Relaxed surfaces of Mn5Ge3 (P63/mcm)

Miller indices refer to the conventional cell with roughly a = 7.2 Å, c = 5.0 Å. A slab's termination, or an adsorbate's site, needn't be the most stable one. Unless it was free, the lattice is the bulk crystal's, which may come from another functional.

A (0001) slab with O added as an adsorbate (12 Ge, 20 Mn and 1 O atoms, net moment 58.2 μB), relaxed in RPBE with the first 17 atoms held:
33
Lattice="7.2204 0 0 -3.6102 6.253 0 0 0 24.3462" pbc="T T F"
Mn 3.61 2.084 5.979
Ge 1.366 2.473 6.97
Ge -2.152 3.834 6.97
Ge 0.786 6.2 6.97
Mn 1.815 0.031 7.356
Mn 6.286 1.556 7.356
Mn 2.73 4.666 7.356
Mn 0 4.169 8.268
Mn 3.61 2.084 8.434
Mn 5.464 0.007 9.664
Mn 0.884 1.517 9.664
Ge -1.429 2.496 9.686
Ge 2.163 3.767 9.686
Mn 4.482 4.729 9.664
Ge -0.734 6.243 9.686
Mn 0 4.169 10.895
Mn 3.61 2.084 10.951
Ge 4.366 0.006 12.195
Mn -0.881 1.54 12.159
Ge 1.433 2.469 12.195
Ge 5.032 3.777 12.195
Mn 2.717 4.72 12.159
Mn -1.836 6.246 12.159
Mn 0 4.169 13.381
Mn 3.61 2.084 13.539
Mn 0.804 1.447 14.542
Mn -2.759 4.833 14.542
Mn 1.954 6.226 14.542
Ge 2.968 0.044 14.765
Ge 5.697 2.549 14.764
Ge 2.164 3.66 14.765
O 0 0 15.523
Mn -0.001 4.168 15.816

A (0001) slab (12 Ge and 20 Mn atoms, net moment 59.4 μB), relaxed in RPBE with the first 17 atoms held:
32
Lattice="7.2204 0 0 -3.6102 6.253 0 0 0 24.3462" pbc="T T F"
Mn 3.61 2.084 5.979
Ge 1.366 2.473 6.97
Ge -2.152 3.834 6.97
Ge 0.786 6.2 6.97
Mn 1.815 0.031 7.356
Mn 6.286 1.556 7.356
Mn 2.73 4.666 7.356
Mn 0 4.169 8.268
Mn 3.61 2.084 8.434
Mn 5.464 0.007 9.664
Mn 0.884 1.517 9.664
Ge -1.429 2.496 9.686
Ge 2.163 3.767 9.686
Mn 4.482 4.729 9.664
Ge -0.734 6.243 9.686
Mn 0 4.169 10.895
Mn 3.61 2.084 10.951
Ge 4.345 0.011 12.158
Mn -0.872 1.526 12.184
Ge 1.447 2.485 12.158
Ge 5.039 3.757 12.159
Mn 2.725 4.735 12.184
Mn -1.852 6.245 12.184
Mn 0 4.169 13.411
Mn 3.61 2.084 13.579
Mn 0.882 1.589 14.489
Mn -2.676 4.695 14.489
Mn 1.793 6.222 14.489
Ge 2.824 0.051 14.873
Ge 5.763 2.42 14.872
Ge 2.242 3.781 14.873
Mn -0.001 4.168 15.866
